Relaxed point defects in OsMg19S20 (Pmmm)

Each is one defect in a periodic cell, named by the atoms that it adds and removes. Nearby atoms may have rearranged, and its site needn't be the most stable one. Unless it was free, the lattice is the bulk crystal's, which may come from another functional.

One S vacancy (Mg76Os4S79, charge -2), loosely relaxed in r2SCAN+rVV10:
159
Lattice="7.3399 -7.2952 0 -7.3399 -7.2952 0 0 0 -25.813" pbc="T T T"
Mg 1.739 -12.86 -23.909
Mg -1.825 -9.084 -23.386
S -3.693 -7.266 -23.412
Mg -5.515 -9.085 -23.325
Mg 1.843 -9.133 -23.335
Mg 5.483 -9.115 -23.337
S 0.005 -7.315 -23.342
S 3.669 -7.296 -23.342
S 7.308 -7.313 -23.342
Mg -1.864 -5.498 -23.32
Mg 1.838 -5.508 -23.328
Mg 5.507 -5.49 -23.308
S 0.021 -3.674 -23.292
S 3.66 -3.654 -23.306
S -3.634 -3.624 -23.261
S 0.044 -11.001 -23.249
Mg -3.708 -7.238 -20.803
Mg 0.034 -14.54 -20.747
Mg 0.032 -10.965 -20.734
Mg -3.67 -10.931 -20.734
S -5.505 -9.107 -20.703
S -1.856 -9.099 -20.735
S 1.84 -9.101 -20.682
Mg -0.005 -7.303 -20.743
Mg 3.683 -7.304 -20.735
S -1.82 -5.473 -20.685
S 1.84 -5.48 -20.693
S 5.492 -5.468 -20.682
Mg -3.684 -3.66 -20.746
Mg -0.001 -3.643 -20.731
S -1.811 -1.804 -20.689
S -5.499 -5.464 -20.631
Mg -1.835 -12.762 -18.119
S -3.672 -10.934 -18.096
S -0.013 -10.925 -18.09
S 3.684 -10.927 -18.086
Mg -5.504 -9.103 -18.125
Mg -1.839 -9.104 -18.144
Mg 1.837 -9.115 -18.121
Mg 5.512 -9.107 -18.126
S -3.663 -7.298 -18.087
S 0.002 -7.289 -18.091
S 3.669 -7.288 -18.086
S 7.337 -7.293 -18.08
Mg -5.497 -5.466 -18.131
Mg -1.839 -5.471 -18.122
Mg 1.836 -5.467 -18.125
S 0.005 -3.643 -18.094
Mg 0.001 -14.582 -15.513
S -1.836 -12.756 -15.499
S 1.835 -12.755 -15.503
Mg -3.67 -10.933 -15.515
Mg -0.001 -10.93 -15.515
Mg 3.673 -10.934 -15.515
S -5.505 -9.112 -15.497
S -1.834 -9.112 -15.499
S 1.836 -9.11 -15.498
S 5.506 -9.11 -15.494
Mg -3.668 -7.287 -15.519
Mg -0.001 -7.29 -15.513
Mg 3.671 -7.286 -15.512
S -1.831 -5.463 -15.498
S 1.835 -5.463 -15.501
Mg 0.001 -3.637 -15.514
S 0.001 -14.579 -12.908
Mg -1.836 -12.756 -12.909
Mg 1.838 -12.757 -12.909
S -3.671 -10.934 -12.909
S 0.002 -10.936 -12.909
S 3.67 -10.934 -12.908
Mg -5.506 -9.109 -12.909
Mg -1.833 -9.11 -12.909
Mg 1.833 -9.11 -12.909
Mg 5.508 -9.11 -12.909
S -3.67 -7.286 -12.908
S 0.002 -7.285 -12.907
S 3.67 -7.287 -12.907
Mg -1.836 -5.463 -12.909
Mg 1.836 -5.462 -12.909
S 0.001 -3.641 -12.908
Mg 0.001 -14.582 -10.303
S -1.836 -12.757 -10.319
S 1.835 -12.756 -10.315
Mg -3.67 -10.933 -10.301
Mg -0.001 -10.931 -10.302
Mg 3.673 -10.934 -10.3
S -5.505 -9.112 -10.32
S -1.834 -9.112 -10.319
S 1.836 -9.11 -10.32
S 5.506 -9.11 -10.323
Mg -3.668 -7.287 -10.296
Mg -0.001 -7.289 -10.301
Mg 3.671 -7.286 -10.302
S -1.831 -5.463 -10.32
S 1.835 -5.463 -10.317
Mg 0.001 -3.637 -10.302
Mg -1.835 -12.763 -7.699
S -3.671 -10.935 -7.719
S -0.014 -10.925 -7.725
Mg -5.504 -9.103 -7.692
Mg -1.84 -9.104 -7.673
Mg 1.837 -9.116 -7.696
Mg 5.512 -9.107 -7.691
S -3.663 -7.297 -7.728
S 0.003 -7.29 -7.724
S 3.669 -7.288 -7.729
S 7.337 -7.293 -7.736
Mg -5.497 -5.466 -7.687
Mg -1.839 -5.471 -7.695
Mg 1.836 -5.467 -7.692
S -3.655 -3.632 -7.729
S 0.005 -3.642 -7.721
S 1.841 -12.759 -5.187
Mg 0.033 -14.54 -5.07
Mg 0.032 -10.965 -5.081
Mg -3.671 -10.931 -5.08
S -5.505 -9.107 -5.114
S -1.857 -9.098 -5.083
S 1.84 -9.101 -5.135
Mg -0.004 -7.303 -5.073
Mg 3.683 -7.304 -5.08
S -1.82 -5.474 -5.132
S 1.839 -5.48 -5.124
S 5.492 -5.468 -5.136
Mg -3.684 -3.661 -5.069
Mg -0.001 -3.644 -5.084
S -1.811 -1.804 -5.127
Mg -3.708 -7.238 -5.013
S 0.045 -11.002 -2.564
S -3.635 -3.623 -2.555
Mg -5.516 -9.084 -2.491
Mg 1.842 -9.133 -2.482
Mg 5.483 -9.115 -2.479
S 0.005 -7.314 -2.474
S 3.669 -7.297 -2.474
S 7.308 -7.312 -2.475
Mg -1.865 -5.497 -2.496
Mg 1.838 -5.508 -2.488
Mg 5.507 -5.49 -2.509
S 0.022 -3.674 -2.524
S 3.66 -3.653 -2.508
Mg -1.825 -9.084 -2.431
S -3.691 -7.267 -2.404
Mg -5.6 -5.566 -1.907
Os 0.138 -14.362 -0.003
Mg -0.029 -11.239 -0.001
Mg -3.619 -10.694 -0.001
S -1.563 -9.291 -0.002
S 1.873 -9.08 -0.002
S -5.499 -8.897 -0.002
S 5.644 -8.934 -0.001
Os -0.013 -7.363 -0.001
Os 3.705 -7.351 -0.002
Os -4.096 -6.713 -0.002
S -1.843 -5.794 -0.002
S 1.839 -5.761 -0.002
S 5.459 -5.71 -0.002
Mg -3.778 -3.953 -0.002
Mg -0.104 -3.732 -0.001

One S vacancy (Mg76Os4S79, charge -1, atomic moments summing to 0.8 μB), loosely relaxed in r2SCAN+rVV10:
159
Lattice="7.3399 -7.2952 0 -7.3399 -7.2952 0 0 0 -25.813" pbc="T T T"
Mg -5.563 -5.582 -23.794
Mg -1.817 -9.111 -23.36
S -3.673 -7.285 -23.408
S -0.005 -7.314 -23.353
S 3.669 -7.299 -23.35
S -0.008 -0.009 -23.35
S 0.049 -11.002 -23.269
Mg -5.507 -9.102 -23.311
Mg 1.838 -9.121 -23.321
Mg 5.488 -9.102 -23.333
Mg -1.844 -5.503 -23.289
Mg 1.835 -5.514 -23.316
Mg 5.509 -5.499 -23.288
S 0.016 -3.667 -23.322
S 3.659 -3.665 -23.314
S -3.647 -3.636 -23.321
Mg -3.702 -7.253 -20.757
Mg 0.035 -14.546 -20.73
Mg 0.029 -10.967 -20.731
Mg 3.654 -10.953 -20.743
Mg -3.668 -10.936 -20.723
S -5.505 -9.115 -20.719
S -1.85 -9.102 -20.743
S 1.839 -9.109 -20.706
Mg -0.003 -7.302 -20.729
Mg 3.675 -7.3 -20.725
S -5.491 -5.466 -20.672
S -1.827 -5.47 -20.707
S 1.834 -5.473 -20.71
S 5.495 -5.473 -20.696
Mg -0.002 -3.641 -20.724
S -1.819 -1.808 -20.719
Mg -1.835 -12.761 -18.114
S -3.673 -10.935 -18.115
S -0.008 -10.928 -18.114
S 3.68 -10.929 -18.11
Mg -5.505 -9.106 -18.119
Mg -1.838 -9.11 -18.131
Mg 1.837 -9.114 -18.119
Mg 5.509 -9.11 -18.124
S -3.661 -7.296 -18.109
S -0.001 -7.29 -18.113
S 3.67 -7.288 -18.108
S 7.336 -7.293 -18.104
Mg -5.498 -5.466 -18.138
Mg -1.839 -5.466 -18.116
Mg 1.835 -5.468 -18.121
S 0.004 -3.641 -18.114
Mg 0.001 -14.582 -15.513
S -1.836 -12.758 -15.51
S 1.836 -12.757 -15.517
Mg -3.67 -10.934 -15.513
Mg -0.001 -10.933 -15.515
Mg 3.672 -10.935 -15.515
S -5.505 -9.112 -15.51
S -1.835 -9.112 -15.509
S 1.835 -9.112 -15.511
S 5.507 -9.111 -15.507
Mg -3.669 -7.287 -15.517
Mg -0.001 -7.29 -15.514
Mg 3.671 -7.289 -15.513
S -1.833 -5.464 -15.51
S 1.835 -5.464 -15.512
Mg 0 -3.638 -15.513
S 0.001 -14.581 -12.908
Mg -1.835 -12.758 -12.909
Mg 1.837 -12.757 -12.909
S -3.671 -10.936 -12.908
S 0.001 -10.936 -12.908
S 3.671 -10.936 -12.908
Mg -5.505 -9.11 -12.909
Mg -1.835 -9.111 -12.909
Mg 1.835 -9.112 -12.909
Mg 5.507 -9.111 -12.909
S -3.67 -7.286 -12.908
S 0.001 -7.288 -12.908
S 3.67 -7.287 -12.908
Mg -1.836 -5.464 -12.909
Mg 1.835 -5.464 -12.909
S 0.001 -3.641 -12.908
Mg 0.001 -14.582 -10.303
S -1.836 -12.758 -10.307
S 1.836 -12.757 -10.3
Mg -3.67 -10.934 -10.303
Mg -0.001 -10.933 -10.301
Mg 3.672 -10.935 -10.301
S -5.505 -9.112 -10.307
S -1.835 -9.112 -10.309
S 1.834 -9.112 -10.307
S 5.507 -9.111 -10.31
Mg -3.669 -7.287 -10.299
Mg -0.001 -7.29 -10.302
Mg 3.671 -7.289 -10.303
S -1.833 -5.464 -10.307
S 1.835 -5.464 -10.305
Mg 0 -3.639 -10.303
Mg -1.835 -12.761 -7.703
S -3.673 -10.935 -7.701
S -0.008 -10.928 -7.702
S 3.68 -10.929 -7.706
Mg -5.505 -9.106 -7.697
Mg -1.838 -9.11 -7.686
Mg 1.837 -9.115 -7.697
Mg 5.509 -9.11 -7.693
S -3.661 -7.297 -7.707
S -0.001 -7.29 -7.703
S 3.67 -7.288 -7.708
S 7.336 -7.293 -7.712
Mg -5.498 -5.466 -7.678
Mg -1.839 -5.466 -7.7
Mg 1.835 -5.468 -7.696
S 0.004 -3.641 -7.702
Mg 0.036 -14.547 -5.086
Mg 0.029 -10.968 -5.086
Mg 3.654 -10.953 -5.072
Mg -3.668 -10.936 -5.093
S -5.505 -9.116 -5.096
S -1.85 -9.103 -5.074
S 1.839 -9.109 -5.111
Mg -3.702 -7.253 -5.059
Mg -0.003 -7.302 -5.087
Mg 3.675 -7.301 -5.091
S -5.491 -5.466 -5.143
S -1.827 -5.47 -5.11
S 1.834 -5.473 -5.106
S 5.495 -5.474 -5.12
Mg -0.002 -3.641 -5.092
S -1.819 -1.808 -5.098
S 0.049 -11.003 -2.548
Mg -5.507 -9.102 -2.505
Mg -1.817 -9.111 -2.456
Mg 1.838 -9.121 -2.495
Mg 5.488 -9.102 -2.484
S -0.005 -7.314 -2.463
S 3.669 -7.299 -2.465
Mg -1.845 -5.503 -2.527
Mg 1.835 -5.514 -2.5
Mg 5.509 -5.499 -2.529
S 0.016 -3.667 -2.494
S 3.659 -3.665 -2.501
S -3.647 -3.636 -2.494
S -0.008 -0.009 -2.465
S -3.673 -7.285 -2.408
Mg -5.563 -5.583 -2.022
Os 0.163 -14.335 -0.001
Mg -0.043 -11.2 -0.002
Mg -3.587 -10.849 -0.001
S -1.628 -9.241 -0.002
S 1.852 -8.958 -0.001
S -5.473 -8.822 -0.002
S 5.693 -8.831 -0.002
Os -0.057 -7.344 -0.001
Os 3.722 -7.322 -0.001
Os -4.071 -6.792 -0.001
S -1.875 -5.714 -0.002
S 1.818 -5.745 -0.001
S 5.469 -5.692 -0.002
Mg -3.858 -3.966 -0.002
Mg -0.162 -3.732 -0.002

One Mg vacancy (Mg75Os4S80, charge -2), loosely relaxed in r2SCAN+rVV10:
159
Lattice="7.3399 -7.2952 0 -7.3399 -7.2952 0 0 0 -25.813" pbc="T T T"
Mg -1.778 -12.75 -23.352
Mg 1.779 -12.752 -23.354
Mg -1.778 -9.134 -23.351
Mg 1.777 -9.133 -23.354
Mg -5.49 -9.088 -23.328
Mg 5.491 -9.091 -23.327
S -3.668 -7.295 -23.342
S 0 -7.279 -23.342
S 3.671 -7.296 -23.342
Mg -1.849 -5.498 -23.327
Mg 1.851 -5.5 -23.329
S -3.658 -3.647 -23.297
S 0.002 -3.648 -23.289
S 3.656 -3.645 -23.295
S -0.001 -0.012 -23.341
S 0.001 -10.945 -23.194
Mg -3.67 -7.295 -20.761
Mg 3.671 -7.295 -20.761
Mg 0 -14.585 -20.748
Mg -3.656 -10.941 -20.739
Mg 0.001 -10.941 -20.743
Mg 3.658 -10.942 -20.74
S -1.848 -9.097 -20.666
S 1.85 -9.098 -20.669
Mg 0.001 -7.3 -20.748
S -5.492 -5.491 -20.669
S -1.833 -5.471 -20.681
S 1.834 -5.47 -20.683
S 5.492 -5.491 -20.667
Mg 0 -3.648 -20.729
S -1.832 -1.825 -20.681
S 1.832 -1.824 -20.682
S 0 -10.942 -18.096
Mg -5.503 -9.117 -18.12
Mg -1.836 -9.114 -18.12
Mg 1.836 -9.114 -18.122
Mg 5.504 -9.116 -18.12
S -3.67 -7.294 -18.086
S 0 -7.29 -18.089
S 3.671 -7.295 -18.085
Mg -5.504 -5.475 -18.121
Mg -1.837 -5.473 -18.12
Mg 1.837 -5.473 -18.121
Mg 5.505 -5.476 -18.12
S -3.668 -3.647 -18.093
S 0 -3.648 -18.087
S 3.67 -3.648 -18.093
S 0.001 -0.004 -18.09
S -1.833 -12.766 -15.493
S 1.834 -12.765 -15.494
Mg 0 -10.943 -15.517
S -1.833 -9.119 -15.494
S 1.834 -9.12 -15.495
Mg -3.669 -7.295 -15.517
Mg 0.001 -7.294 -15.515
Mg 3.67 -7.295 -15.517
S -1.834 -5.47 -15.493
S 1.835 -5.469 -15.493
Mg -3.669 -3.648 -15.514
Mg 0 -3.647 -15.512
Mg 3.671 -3.648 -15.515
S -1.834 -1.824 -15.493
S 1.835 -1.825 -15.493
Mg 0.001 -0.001 -15.516
Mg -1.833 -12.766 -12.907
Mg 1.834 -12.765 -12.907
S 0 -10.943 -12.908
Mg -1.834 -9.12 -12.907
Mg 1.834 -9.12 -12.907
S -3.67 -7.295 -12.905
S 0 -7.295 -12.906
S 3.67 -7.295 -12.904
Mg -1.834 -5.47 -12.908
Mg 1.834 -5.47 -12.907
S -3.67 -3.648 -12.904
S 0 -3.647 -12.907
S 3.671 -3.648 -12.905
Mg -1.834 -1.825 -12.907
Mg 1.834 -1.825 -12.907
S 0 0 -12.906
S -1.834 -12.765 -10.319
S 1.834 -12.766 -10.318
Mg 0 -10.943 -10.3
Mg 3.668 -10.942 -10.297
S -1.834 -9.121 -10.317
S 1.833 -9.119 -10.317
Mg -3.67 -7.295 -10.295
Mg -0.001 -7.294 -10.299
Mg 3.67 -7.295 -10.295
S -1.836 -5.469 -10.32
S 1.835 -5.471 -10.319
Mg 0 -3.648 -10.303
Mg 3.67 -3.648 -10.298
S -1.835 -1.826 -10.32
S 1.835 -1.825 -10.319
Mg -0.001 -0.001 -10.299
S 0.001 -10.943 -7.72
Mg -5.504 -9.116 -7.693
Mg -1.836 -9.116 -7.691
Mg 1.836 -9.114 -7.691
Mg 5.502 -9.118 -7.694
S -3.669 -7.296 -7.725
S -0.001 -7.291 -7.724
S 3.671 -7.295 -7.725
Mg -5.504 -5.477 -7.692
Mg -1.837 -5.473 -7.694
Mg 1.836 -5.474 -7.692
Mg 5.503 -5.474 -7.693
S -3.67 -3.648 -7.718
S 0 -3.648 -7.727
S 3.666 -3.647 -7.719
S -0.002 -0.004 -7.723
Mg 0.001 -14.584 -5.063
Mg -3.657 -10.942 -5.074
Mg -0.002 -10.944 -5.071
Mg 3.659 -10.944 -5.073
S -1.848 -9.096 -5.144
S 1.849 -9.102 -5.145
Mg -3.672 -7.296 -5.051
Mg 0.004 -7.301 -5.064
Mg 3.667 -7.296 -5.051
S -5.491 -5.491 -5.147
S -1.832 -5.475 -5.132
S 1.834 -5.468 -5.131
S 5.489 -5.494 -5.146
Mg -0.002 -3.648 -5.084
S -1.834 -1.823 -5.132
S 1.831 -1.826 -5.132
S -0.003 -10.942 -2.62
Mg -1.778 -12.754 -2.459
Mg 1.777 -12.753 -2.46
Mg -5.49 -9.09 -2.484
Mg -1.78 -9.133 -2.457
Mg 1.777 -9.133 -2.459
Mg 5.49 -9.091 -2.485
S -3.67 -7.295 -2.473
S -0.002 -7.28 -2.473
S 3.67 -7.297 -2.473
Mg -1.851 -5.5 -2.485
Mg 1.849 -5.502 -2.484
S -3.659 -3.646 -2.518
S 0.001 -3.649 -2.525
S 3.66 -3.649 -2.519
S -0.001 -0.015 -2.472
Mg -3.362 -10.945 0.001
Mg 3.35 -10.941 0
S -5.518 -8.916 0.001
S -1.872 -8.896 0.002
S 1.87 -8.882 0
S 5.521 -8.925 0.001
Os -3.66 -7.295 -0.003
Os -0.012 -7.301 -0.002
Os 3.681 -7.293 -0.002
Os 7.336 -7.293 -0.001
S -5.467 -5.707 0
S -1.82 -5.663 0.001
S 1.819 -5.677 0
S 5.472 -5.695 0
Mg 0.001 -3.647 0.001

One Os vacancy (Mg76Os3S80, charge -2), relaxed in r2SCAN+rVV10:
159
Lattice="7.3399 -7.2952 0 -7.3399 -7.2952 0 0 0 -25.813" pbc="T T T"
S -0.001 -10.928 -23.285
Mg -5.527 -9.064 -23.335
Mg -1.844 -9.111 -23.317
Mg 1.842 -9.111 -23.317
Mg 5.525 -9.064 -23.335
S -3.668 -7.295 -23.336
S -0.001 -7.295 -23.338
S 3.665 -7.295 -23.337
Mg -5.527 -5.526 -23.335
Mg -1.844 -5.479 -23.318
Mg 1.842 -5.479 -23.317
Mg 5.525 -5.527 -23.335
S -0.001 -3.662 -23.284
S -3.671 -3.647 -23.215
S 3.669 -3.648 -23.215
S -0.001 0 -23.172
Mg -0.001 -10.95 -20.722
Mg 3.668 -10.942 -20.708
S -5.494 -9.126 -20.655
S -1.83 -9.106 -20.67
S 1.827 -9.105 -20.67
S 5.492 -9.127 -20.655
Mg -3.68 -7.295 -20.727
Mg -0.002 -7.295 -20.728
Mg 3.679 -7.295 -20.728
S -5.495 -5.464 -20.655
S -1.829 -5.484 -20.67
S 1.827 -5.485 -20.669
S 5.493 -5.463 -20.655
Mg -0.001 -3.64 -20.721
Mg 3.668 -3.648 -20.709
Mg -0.001 0 -20.711
S -0.001 -10.939 -18.08
Mg -1.834 -9.115 -18.113
Mg 1.832 -9.115 -18.112
Mg 5.503 -9.117 -18.112
S -3.668 -7.295 -18.074
S -0.001 -7.295 -18.067
S 3.666 -7.295 -18.075
Mg -5.505 -5.472 -18.112
Mg -1.835 -5.475 -18.113
Mg 1.832 -5.475 -18.112
Mg 5.503 -5.473 -18.112
S -0.002 -3.651 -18.08
S -3.671 -3.647 -18.074
S 3.669 -3.647 -18.075
Mg 1.834 -1.822 -18.112
S -0.001 0 -18.066
S 1.833 -12.766 -15.491
Mg -0.001 -10.941 -15.508
S -1.836 -9.118 -15.489
S 1.834 -9.119 -15.489
Mg -3.671 -7.295 -15.507
Mg -0.001 -7.295 -15.505
Mg 3.668 -7.295 -15.508
S -1.836 -5.471 -15.49
S 1.834 -5.471 -15.489
S 5.505 -5.471 -15.491
Mg -3.671 -3.648 -15.508
Mg -0.001 -3.648 -15.508
Mg 3.669 -3.648 -15.508
S -1.836 -1.823 -15.491
S 1.834 -1.823 -15.491
Mg -0.001 0 -15.504
S -0.001 -10.943 -12.906
Mg -1.835 -9.118 -12.907
Mg 1.833 -9.118 -12.907
S -3.671 -7.295 -12.907
S -0.001 -7.295 -12.907
S 3.669 -7.295 -12.907
Mg -5.506 -5.472 -12.907
Mg -1.836 -5.472 -12.907
Mg 1.834 -5.472 -12.907
Mg 5.504 -5.472 -12.907
S -3.671 -3.647 -12.906
S -0.001 -3.648 -12.906
S 3.669 -3.647 -12.907
Mg -1.835 -1.823 -12.907
Mg 1.833 -1.823 -12.907
S -0.001 0.001 -12.906
Mg -0.001 -10.942 -10.304
Mg 3.668 -10.943 -10.305
S -1.836 -9.119 -10.324
S 1.834 -9.118 -10.324
Mg -3.67 -7.295 -10.306
Mg -0.002 -7.295 -10.308
Mg 3.668 -7.295 -10.306
S -5.507 -5.472 -10.323
S -1.836 -5.471 -10.324
S 1.834 -5.472 -10.324
S 5.505 -5.471 -10.322
Mg -0.001 -3.648 -10.304
Mg 3.668 -3.648 -10.305
S -1.835 -1.824 -10.322
S 1.833 -1.823 -10.322
Mg -0.001 0 -10.309
S -0.002 -10.939 -7.733
Mg -1.834 -9.115 -7.701
Mg 1.832 -9.115 -7.701
Mg 5.503 -9.117 -7.701
S -3.669 -7.295 -7.739
S 0 -7.295 -7.746
S 3.665 -7.295 -7.739
Mg -5.506 -5.472 -7.701
Mg -1.834 -5.476 -7.701
Mg 1.832 -5.475 -7.701
Mg 5.503 -5.473 -7.701
S -0.002 -3.651 -7.733
S -3.671 -3.648 -7.739
S 3.669 -3.648 -7.739
Mg 1.834 -1.823 -7.701
S -0.001 0 -7.747
S -5.495 -9.126 -5.159
S 5.493 -9.128 -5.158
S -5.495 -5.464 -5.159
S 5.493 -5.463 -5.159
Mg -0.001 -10.95 -5.092
Mg 3.668 -10.943 -5.105
S -1.829 -9.106 -5.143
S 1.827 -9.105 -5.144
Mg -3.68 -7.295 -5.086
Mg -0.002 -7.295 -5.085
Mg 3.679 -7.295 -5.086
Mg 7.338 -7.295 -5.103
S -1.829 -5.484 -5.143
S 1.827 -5.485 -5.144
Mg -0.001 -3.64 -5.092
Mg 3.668 -3.648 -5.105
S -3.671 -3.647 -2.598
S 3.669 -3.648 -2.598
S -0.001 0 -2.641
S -0.002 -10.928 -2.529
Mg -5.527 -9.064 -2.479
Mg -1.844 -9.11 -2.496
Mg 1.842 -9.111 -2.496
Mg 5.526 -9.063 -2.478
S -3.668 -7.295 -2.476
S -0.001 -7.295 -2.475
S 3.665 -7.295 -2.476
Mg -5.527 -5.526 -2.479
Mg -1.844 -5.48 -2.496
Mg 1.842 -5.479 -2.496
Mg 5.525 -5.527 -2.479
S -0.001 -3.662 -2.529
Mg -0.002 -11.176 0
S -5.373 -9.148 0
S 5.369 -9.147 0
S -1.857 -8.889 0
S 1.855 -8.893 0
Os -3.709 -7.295 0
Os 0.002 -7.295 0
Os 3.703 -7.295 0
S -1.857 -5.701 0
S 1.855 -5.697 0
S -5.373 -5.443 0
S 5.37 -5.444 0
Mg -3.671 -3.648 0
Mg 3.669 -3.647 0
Mg -0.002 -3.414 0

One interstitial S atom (Mg76Os4S81, charge -2), relaxed in r2SCAN+rVV10:
161
Lattice="7.3399 -7.2952 0 -7.3399 -7.2952 0 0 0 -25.813" pbc="T T T"
S 5.325 -8.928 -25.805
S 5.684 -5.661 -25.806
S 1.839 -10.942 -25.281
Mg 1.85 -12.661 -23.54
Mg 1.824 -9.224 -23.54
S -3.684 -7.39 -23.373
S 3.659 -7.263 -23.365
S 0.015 -7.199 -23.373
S 0.011 -0.031 -23.366
S -3.647 -10.929 -23.29
Mg -1.793 -9.074 -23.272
Mg 5.495 -9.089 -23.271
Mg -1.876 -5.515 -23.272
Mg 1.857 -5.466 -23.295
Mg 5.516 -5.501 -23.272
S -0.021 -3.66 -23.29
Mg 1.813 -1.825 -23.295
S -0.163 -10.94 -23.011
S -3.504 -3.65 -23.008
Mg -3.639 -10.933 -20.71
S 1.831 -9.083 -20.651
Mg -7.325 -7.288 -20.722
Mg -3.696 -7.306 -20.72
Mg 0.022 -7.285 -20.721
Mg 3.65 -7.305 -20.722
S -5.503 -5.509 -20.651
S 1.843 -5.448 -20.661
Mg -0.034 -3.658 -20.71
S 1.825 -1.848 -20.661
Mg -0.004 -10.944 -20.618
S -1.856 -9.071 -20.614
S 5.536 -9.077 -20.617
S -1.816 -5.52 -20.613
S 5.471 -5.514 -20.618
Mg -3.666 -3.648 -20.616
S -3.666 -10.94 -18.059
Mg -1.838 -9.1 -18.084
Mg 1.833 -9.106 -18.111
Mg 5.515 -9.102 -18.085
Mg -5.504 -5.485 -18.111
Mg -1.83 -5.492 -18.083
Mg 1.84 -5.466 -18.099
Mg 5.497 -5.489 -18.086
S -0.003 -3.651 -18.058
Mg 1.832 -1.829 -18.099
S -0.003 -10.945 -18.05
S -7.332 -7.296 -18.041
S -3.681 -7.3 -18.041
S 0.011 -7.292 -18.041
S 3.662 -7.295 -18.042
S -3.666 -3.647 -18.049
S 1.835 -12.763 -15.467
Mg -3.668 -10.942 -15.498
Mg 0.002 -10.944 -15.49
S -1.833 -9.12 -15.466
S 1.835 -9.125 -15.467
Mg -7.336 -7.295 -15.496
Mg -3.677 -7.297 -15.496
Mg 0.006 -7.295 -15.496
Mg 3.665 -7.297 -15.496
S -1.837 -5.472 -15.466
S 1.836 -5.467 -15.466
S 5.505 -5.471 -15.467
Mg -0.002 -3.65 -15.498
Mg -3.672 -3.648 -15.49
S -1.835 -1.826 -15.466
S 1.833 -1.83 -15.467
S -3.667 -10.943 -12.889
S 0 -10.944 -12.888
Mg -1.833 -9.119 -12.896
Mg 1.835 -9.12 -12.896
S -3.67 -7.298 -12.889
S 0.001 -7.294 -12.889
S 3.67 -7.295 -12.889
Mg -5.504 -5.472 -12.896
Mg -1.836 -5.472 -12.896
Mg 1.837 -5.469 -12.897
Mg 5.506 -5.472 -12.895
S -3.67 -3.648 -12.888
S -0.002 -3.649 -12.889
Mg -1.835 -1.824 -12.895
Mg 1.835 -1.828 -12.897
S 0 -0.001 -12.889
S -1.832 -12.767 -10.309
Mg -3.666 -10.942 -10.304
Mg 0.005 -10.945 -10.303
Mg 3.667 -10.943 -10.303
S -1.83 -9.119 -10.31
S 1.835 -9.118 -10.309
S 5.503 -9.119 -10.309
Mg -3.672 -7.3 -10.302
Mg 0.003 -7.293 -10.302
Mg 3.669 -7.294 -10.301
S -5.504 -5.474 -10.309
S -1.839 -5.473 -10.31
S 1.836 -5.468 -10.311
Mg -0.005 -3.65 -10.303
S 1.834 -1.829 -10.311
Mg 0.002 -0.002 -10.301
S -3.659 -10.94 -7.73
S 0.007 -10.945 -7.73
S 3.663 -10.941 -7.73
Mg -1.824 -9.113 -7.708
Mg 1.833 -9.109 -7.693
Mg 5.501 -9.114 -7.704
S -3.674 -7.305 -7.732
S 0.005 -7.285 -7.733
S 3.667 -7.29 -7.73
Mg -5.504 -5.481 -7.694
Mg -1.844 -5.476 -7.708
Mg 1.84 -5.461 -7.706
Mg 5.51 -5.477 -7.705
S -0.009 -3.65 -7.73
Mg 1.833 -1.834 -7.706
S 0.004 -0.006 -7.73
S -1.811 -9.107 -5.16
S 5.495 -9.107 -5.156
S -1.857 -5.485 -5.16
S 5.515 -5.482 -5.156
Mg -3.642 -10.935 -5.105
Mg 0.016 -10.948 -5.123
Mg 3.658 -10.938 -5.124
S 1.832 -9.088 -5.133
Mg -3.677 -7.332 -5.104
Mg 0.009 -7.261 -5.104
Mg 3.667 -7.276 -5.093
S -5.499 -5.503 -5.133
S 1.843 -5.444 -5.148
Mg -0.031 -3.654 -5.105
S 1.827 -1.851 -5.148
Mg 0.004 -0.016 -5.094
S 0.014 -10.952 -2.618
S 3.658 -10.931 -2.619
S -3.611 -10.933 -2.542
Mg -1.794 -9.075 -2.516
Mg 5.492 -9.076 -2.503
S -3.659 -7.389 -2.525
S -0.011 -7.199 -2.525
S 3.682 -7.243 -2.512
Mg -1.876 -5.514 -2.517
Mg 1.848 -5.465 -2.513
Mg 5.521 -5.511 -2.504
S -0.058 -3.656 -2.542
Mg 1.823 -1.828 -2.512
S -0.011 -0.05 -2.513
Mg 1.826 -9.114 -2.425
Mg -5.494 -5.475 -2.426
Mg -0.35 -10.945 -0.083
S 1.76 -8.294 -0.098
Os -3.686 -7.739 -0.076
Os 0.015 -6.848 -0.077
S -5.434 -6.295 -0.098
Mg -3.314 -3.645 -0.088
Os -0.019 -0.227 -0.051
Mg -3.723 -10.707 -0.002
S -1.498 -8.83 -0.009
Os 3.687 -7.07 -0.049
S -2.173 -5.761 -0.009
S 2.002 -5.393 -0.017
Mg 0.055 -3.88 -0.002
S 1.668 -1.901 -0.017
